Relaxed crystal structures

Li5SbO5 (C2/m), relaxed in r2SCANh:
{"group": "C2/m", "cell": {"a": 9.652, "b": 3.99, "c": 5.775, "beta": 108.86}, "sites": [["Li", "2a", 0, 0, 0], ["Li", "4i", 0.2864, 0, 0.1554], ["Li", "4i", 0.3107, 0, 0.64], ["Sb", "2c", 0, 0, 0.5], ["O", "2d", 0, 0.5, 0.5], ["O", "4i", 0.1443, 0, 0.3267], ["O", "4i", 0.1568, 0, 0.8169]]}

PbSb2O6 (P-31m), relaxed in r2SCANh:
{"group": "P-31m", "cell": {"a": 5.297, "c": 5.41}, "sites": [["Pb", "1a", 0, 0, 0], ["Sb", "2d", "1/3", "2/3", 0.5], ["O", "6k", 0.379, 0, 0.2973]]}

LiBi2SbO6 (R3), relaxed in r2SCANh:
{"group": "R3", "cell": {"a": 5.664, "c": 14.237}, "sites": [["Bi", "3a", 0, 0, 0.99], ["Bi", "3a", 0, 0, 0.4924], ["Sb", "3a", 0, 0, 0.2006], ["Li", "3a", 0, 0, 0.7204], ["O", "9b", 0.1, 0.3369, 0.2687], ["O", "9b", 0.2958, 0.2271, 0.1072]]}

Pb2AlSbO6 (Fm-3m), relaxed in r2SCANh:
{"group": "Fm-3m", "cell": {"a": 7.811}, "sites": [["Pb", "8c", 0.25, 0.25, 0.25], ["Sb", "4a", 0, 0, 0], ["Al", "4b", 0.5, 0.5, 0.5], ["O", "24e", 0.253, 0, 0]]}

BiSbO4 (C2/c), relaxed in r2SCANh:
{"group": "I2/a", "cell": {"a": 5.01, "b": 11.014, "c": 5.876, "beta": 98.96}, "sites": [["Bi", "4e", 0.25, 0.6533, 0], ["Sb", "4e", 0.25, 0.0845, 0], ["O", "8f", -0.011, 0.0383, 0.205], ["O", "8f", 0.4913, 0.2097, 0.1512]]}

BiHfSbO6 (P312), relaxed in r2SCANh:
{"group": "P312", "cell": {"a": 5.389, "c": 4.916}, "sites": [["Bi", "1a", 0, 0, 0], ["Sb", "1d", "1/3", "2/3", 0.5], ["Hf", "1f", "2/3", "1/3", 0.5], ["O", "6l", 0.3574, -0.0136, 0.2794]]}
